Relaxed structures: InAs/In0.3125Ga0.6875As0.8125P0.1875 on InP(001)

Each layer is strained to the substrate's lattice, and an alloy is one quasirandom cell.

A superlattice of the two layers (As44Ga15In33P4), relaxed in r2SCAN:
96
Lattice="8.3226 0 0 0 8.3226 0 0 0 35.7665" pbc="T T T"
In 4.142 0.016 0.836
In 4.142 4.148 0.824
In 0.012 4.188 0.794
In 0.012 8.302 0.837
As 6.238 0.005 2.383
As 2.069 4.177 2.399
As 6.247 4.16 2.364
As 2.078 8.31 2.418
In 6.237 6.239 3.945
In 2.074 2.087 3.958
In 6.246 2.086 3.951
In 2.083 6.239 3.981
As 4.162 2.084 5.522
As 8.319 2.082 5.53
As 4.17 6.24 5.535
As 8.312 6.241 5.527
In 4.164 0.003 7.098
In 8.319 0 7.097
In 4.164 4.159 7.098
In 8.319 4.163 7.096
As 2.079 -0.001 8.667
As 6.243 0 8.671
As 2.079 4.162 8.663
As 6.243 4.161 8.667
In 2.078 2.084 10.234
In 6.245 2.084 10.234
In 2.078 6.239 10.237
In 6.245 6.239 10.237
As 4.163 2.085 11.796
As 8.321 2.092 11.808
As -0.001 6.229 11.815
As 4.162 6.237 11.801
In 4.165 0.002 13.354
In 8.32 0.003 13.361
In 4.164 4.158 13.372
In 8.32 4.157 13.405
As 2.084 0.01 14.912
As 6.24 0.001 14.927
As 2.1 4.15 14.958
As 6.222 4.159 14.973
In 2.105 2.058 16.519
In 6.219 2.058 16.524
In 2.098 6.263 16.482
In 6.224 6.262 16.519
As 0.019 6.242 18.027
As 4.161 1.973 18.147
As 0.003 2.079 18.052
As 4.141 6.345 18.101
In 0.031 4.171 19.596
In 4.141 4.179 19.573
In 0.026 8.311 19.6
Ga 4.141 8.298 19.592
As 6.147 8.23 21.022
As 2.181 0 21.106
As 6.24 4.259 21.104
As 2.096 4.161 21.188
Ga 2.147 2.067 22.504
In 6.192 2.064 22.508
Ga 2.105 6.257 22.5
Ga 6.223 6.261 22.491
As 0.114 2.071 23.888
P 4.055 2.08 23.901
As 4.163 6.242 23.873
As 0.003 6.257 23.859
Ga 0.038 0.009 25.229
Ga 4.125 0.053 25.175
Ga 4.128 4.107 25.181
Ga 0.04 4.154 25.238
As 6.222 0.098 26.482
As 6.21 4.059 26.515
As 2.122 4.166 26.622
As 2.104 8.317 26.591
Ga 6.172 2.056 27.95
In 6.172 6.258 27.95
Ga 2.142 2.059 27.962
Ga 2.153 6.263 27.958
As 8.317 2.077 29.224
P 4.155 1.984 29.308
As 0.109 6.24 29.288
P 4.048 6.338 29.373
Ga 4.112 0.002 30.71
In 4.119 4.153 30.716
In 0.033 0.015 30.812
In 0.043 4.142 30.81
As 6.112 8.243 32.158
As 2.2 0.033 32.287
As 6.213 4.248 32.255
As 2.115 4.133 32.384
Ga 2.115 6.265 33.643
Ga 6.2 6.269 33.62
Ga 2.166 2.062 33.726
In 6.166 2.058 33.677
As 8.314 6.271 34.949
As 0.09 2.06 35.048
As 4.163 6.249 35.026
P 4.071 2.077 35.127
